Relaxed structures from a DFT study of C on O's site in Ga2O3 (C2/m); on the O site with 4 Ga at 1.87 to 2.07 Å

They can include metastable forms, forms that only their symmetry keeps from distorting, and reference structures, such as a clean host or a free molecule. Many lattices were held, and may come from another functional. Learned potentials proposed many of the starting structures, and made any amorphous part.

A supercell with the defect (1 C, 68 Ga and 101 O atoms, charge -2), relaxed in r2SCAN:
170
Lattice="-3.3507 -4.5598 -11.2842 -1.3888 -12.1593 5.641 -10.8679 6.0797 -5.6454" pbc="T T T"
Ga -13.527 1.508 -15.256
O -13.039 -4.555 -13.495
O -13.057 -1.528 -13.486
O -13.089 1.488 -13.484
Ga -10.175 -3.033 -12.944
Ga -10.184 0.012 -12.94
O -9.189 -4.556 -12.653
O -9.187 -1.509 -12.645
Ga -13.394 -6.076 -12.331
Ga -13.403 -3.044 -12.328
Ga -13.42 -0.012 -12.317
O -11.512 -6.067 -11.648
O -5.406 -4.572 -11.61
O -11.514 -3.038 -11.643
O -11.517 -0.031 -11.64
O -13.567 -7.593 -10.935
O -7.453 -6.092 -10.924
O -13.573 -4.556 -10.944
O -7.442 -3.033 -10.919
O -13.584 -1.534 -10.925
Ga -11.675 1.536 -10.253
Ga -11.694 -10.627 -10.226
Ga -11.684 -7.587 -10.215
Ga -5.567 -6.091 -10.242
Ga -11.673 -4.56 -10.227
Ga -5.569 -3.053 -10.23
Ga -11.681 -1.515 -10.24
O -9.763 -7.605 -9.931
O -3.659 -6.091 -9.902
O -9.755 -4.551 -9.932
O -9.765 -1.521 -9.908
O -9.754 1.51 -9.911
Ga -8.774 -9.12 -9.621
Ga -8.787 -6.08 -9.614
Ga -8.771 -3.038 -9.61
Ga -8.767 -0.005 -9.62
O -12.069 -12.145 -9.067
O -12.036 -9.113 -9.074
O -5.908 -7.622 -9.095
O -11.975 -6.07 -9.091
O -5.935 -4.579 -9.077
O -12.022 -3.031 -9.088
O -5.881 -1.521 -9.075
O -12.021 0.007 -9.083
O -12 3.057 -9.105
O -8.297 -12.165 -7.855
O -8.258 -9.136 -7.86
O -8.256 -6.084 -7.86
O -8.251 -3.028 -7.853
O -8.282 0.004 -7.851
Ga -5.441 -10.662 -7.326
Ga -11.562 -9.101 -7.291
Ga -5.456 -7.629 -7.316
Ga -5.465 -4.591 -7.308
Ga -11.551 -3.047 -7.304
Ga -5.39 -1.522 -7.295
Ga -11.548 0.003 -7.31
Ga -11.558 3.051 -7.334
Ga -11.605 -6.076 -7.241
O -10.508 -7.616 -7.078
O -10.506 -4.539 -7.083
O -4.435 -12.174 -7.035
O -10.555 -10.64 -7.03
O -4.444 -9.14 -7.036
O -4.467 -6.11 -7.014
O -4.474 -3.085 -7.015
O -10.54 -1.513 -7.037
O -10.555 1.529 -7.022
O -10.561 4.557 -6.969
Ga -8.662 -13.679 -6.687
Ga -8.656 -10.644 -6.7
Ga -8.654 -7.604 -6.703
Ga -8.654 -4.561 -6.704
Ga -2.553 -3.056 -6.666
Ga -8.639 -1.517 -6.695
Ga -8.644 1.519 -6.683
O -6.768 -13.689 -6.018
O -6.769 -10.657 -6.012
O -12.912 -9.246 -6.04
O -6.785 -7.61 -6.007
C -12.952 -6.084 -5.953
O -6.789 -4.569 -5.993
O -6.751 -1.504 -6.001
O -6.751 1.518 -5.994
O -8.82 -12.17 -5.286
O -8.82 -9.149 -5.289
O -8.834 -6.085 -5.299
O -2.722 -4.625 -5.272
O -8.817 -3.014 -5.295
O -2.793 -1.712 -5.255
O -8.817 0.012 -5.292
O -8.826 3.036 -5.275
Ga -6.935 -12.169 -4.606
Ga -6.957 -9.126 -4.599
Ga -13.095 -7.521 -4.638
Ga -6.97 -6.076 -4.6
Ga -6.961 -3.036 -4.595
Ga -6.927 0.01 -4.601
Ga -6.955 3.054 -4.585
O -5.058 -15.232 -4.306
O -5.032 -12.163 -4.315
O -5.058 -9.098 -4.33
O -5.067 -6.076 -4.272
O -11.139 -1.512 -4.282
O -11.153 1.517 -4.282
O -11.125 -7.625 -4.185
O -11.122 -4.537 -4.195
O -5.09 -3.062 -4.23
O -5.036 0.005 -4.243
Ga -4.067 -13.706 -4.024
Ga -4.068 -10.622 -4.024
Ga -10.145 -9.131 -3.964
Ga -4.063 -7.592 -3.983
Ga -10.173 -6.081 -3.981
Ga -4.057 -4.561 -3.984
Ga -10.142 -3.03 -3.97
Ga -4.062 -1.541 -3.971
Ga -10.152 0.003 -3.985
Ga -10.169 3.039 -3.978
O -7.271 -10.651 -3.432
O -7.327 -7.598 -3.448
O -7.346 -4.559 -3.437
O -7.313 -1.505 -3.441
O -7.308 1.525 -3.432
O -3.65 -13.764 -2.264
O -3.647 -10.559 -2.268
O -9.66 -9.13 -2.186
O -3.61 -7.573 -2.216
O -9.67 -6.079 -2.194
O -3.584 -4.555 -2.21
O -9.659 -3.022 -2.195
O -3.614 -1.533 -2.189
O -3.608 1.526 -2.187
Ga -6.78 -10.646 -1.651
Ga -6.861 -7.582 -1.671
Ga -6.855 -4.55 -1.669
Ga -6.833 -1.515 -1.668
O -5.776 -12.163 -1.367
O -5.862 -9.082 -1.382
O -5.858 -6.065 -1.38
O -5.851 -3.041 -1.376
O -11.944 -4.56 -1.347
Ga -3.817 -12.162 -1.133
Ga -10.049 -7.594 -1.05
Ga -10.042 -4.554 -1.053
Ga -3.924 -0.006 -1.052
Ga -3.936 -9.106 -1.033
Ga -3.937 -6.073 -1.049
Ga -3.938 -3.044 -1.041
O -2.038 -8.995 -0.41
O -2.026 -6.05 -0.375
O -2.031 -3.04 -0.374
O -8.175 -7.586 -0.343
O -8.17 -4.553 -0.346
O -4.094 -4.554 0.348
O -4.179 -10.449 0.38
O -4.104 -7.538 0.354
O -10.225 -6.076 0.369
Ga -2.224 -10.724 1.004
Ga -2.189 -7.62 1.015
Ga -2.191 -4.571 1.018
O -6.468 -9.091 1.415
O -6.432 -6.072 1.378
Ga -5.442 -10.614 1.671
Ga -5.43 -7.594 1.653
O -2.52 -9.139 2.17
O -2.54 -6.092 2.181
O -2.697 -12.16 2.336
Ga -2.083 -9.14 3.943
Ga -2.087 -12.161 4.026
